Relaxed structures: Ba2SrRuO6

In Ba2SrRuO6, every O atom was replaced by S or Se. Each began in the structure of Ba2SrRuO6, and the atoms and the lattice relaxed within its symmetry.

Ba2SrRuO6 (I4/m), spin-polarized, relaxed in r2SCAN (VASP):
{"group": "I4/m", "cell": {"a": 5.98, "c": 8.703}, "sites": [["Ba", "4d", 0, 0.5, 0.25], ["O", "4e", 0, 0, 0.2762], ["O", "8h", 0.1693, 0.7294, 0.5], ["Ru", "2b", 0, 0, 0.5], ["Sr", "2a", 0, 0, 0]]}

Ba2SrRuS6 (I4/m), spin-polarized, unstable to distortion according to a learned potential, relaxed in r2SCAN (VASP):
{"group": "I4/m", "cell": {"a": 6.529, "c": 11.701}, "sites": [["Ba", "4d", 0, 0.5, 0.25], ["Ru", "2b", 0, 0, 0.5], ["S", "4e", 0, 0, 0.2746], ["S", "8h", 0.0924, 0.6407, 0.5], ["Sr", "2a", 0, 0, 0]]}

Ba2SrRuSe6 (I4/m), spin-polarized, unstable to distortion according to a learned potential, relaxed in r2SCAN (VASP):
{"group": "I4/m", "cell": {"a": 6.965, "c": 11.976}, "sites": [["Ba", "4d", 0, 0.5, 0.25], ["Ru", "2b", 0, 0, 0.5], ["Se", "4e", 0, 0, 0.2736], ["Se", "8h", 0.0988, 0.6536, 0.5], ["Sr", "2a", 0, 0, 0]]}
